Relaxed crystal structures

Cs3AgTe (P3m1), relaxed in r2SCAN+rVV10:
{"group": "P3m1", "cell": {"a": 6.313, "c": 7.665}, "sites": [["Cs", "1a", 0, 0, 0], ["Cs", "1b", "1/3", "2/3", 0.6698], ["Cs", "1c", "2/3", "1/3", 0.2865], ["Te", "1b", "1/3", "2/3", 0.1715], ["Ag", "1c", "2/3", "1/3", 0.7825]]}

Cs3AgTe2 (R-3m), relaxed in r2SCAN+rVV10:
{"group": "R-3m", "cell": {"a": 6.372, "c": 24.892}, "sites": [["Ag", "3a", 0, 0, 0], ["Cs", "3b", 0, 0, 0.5], ["Cs", "6c", 0, 0, 0.2631], ["Te", "6c", 0, 0, 0.1047]]}

CsAgTe (Cmcm), relaxed in r2SCAN+rVV10:
{"group": "Cmcm", "cell": {"a": 7.508, "b": 9.151, "c": 7.132}, "sites": [["Ag", "4a", 0, 0, 0], ["Te", "4c", 0, 0.2119, 0.25], ["Cs", "4c", 0, 0.6325, 0.25]]}

Cs3GaTe3 (P-62m), relaxed in r2SCAN+rVV10:
{"group": "P-62m", "cell": {"a": 8.764, "c": 5.038}, "sites": [["Ga", "1a", 0, 0, 0], ["Te", "3f", 0.2884, 0, 0], ["Cs", "3g", 0.6247, 0, 0.5]]}

Cs3GaTe3 (P-62m), relaxed in r2SCAN:
{"group": "P-62m", "cell": {"a": 8.903, "c": 5.1}, "sites": [["Ga", "1a", 0, 0, 0], ["Te", "3f", 0.2846, 0, 0], ["Cs", "3g", 0.6264, 0, 0.5]]}

AgGaI4 (P-42c), relaxed in r2SCAN+rVV10:
{"group": "P-42c", "cell": {"a": 6.196, "c": 11.847}, "sites": [["Ga", "2e", 0, 0, 0], ["Ag", "2d", 0, 0.5, 0.25], ["I", "8n", 0.2634, 0.2286, 0.118]]}

AgGaI4 (P21/c), relaxed in r2SCAN+rVV10:
{"group": "P2_1/c", "cell": {"a": 8.055, "b": 7.338, "c": 14.784, "beta": 92.04}, "sites": [["Ag", "4e", 0.1499, 0.9886, 0.3697], ["Ga", "4e", 0.7041, 0.3206, 0.9019], ["I", "4e", 0.682, 0.1651, 0.0555], ["I", "4e", 0.8087, 0.6495, 0.9299], ["I", "4e", 0.9407, 0.1624, 0.8168], ["I", "4e", 0.4371, 0.3046, 0.8046]]}

AgGaI4 (Pmn21), relaxed in r2SCAN+rVV10:
{"group": "Pmn2_1", "cell": {"a": 8.544, "b": 7.456, "c": 7.089}, "sites": [["Ag", "2a", 0, 0.1467, 0], ["Ga", "2a", 0, 0.8322, 0.4937], ["I", "2a", 0, 0.1627, 0.3965], ["I", "2a", 0, 0.7956, 0.8536], ["I", "4b", 0.2364, 0.6638, 0.3555]]}
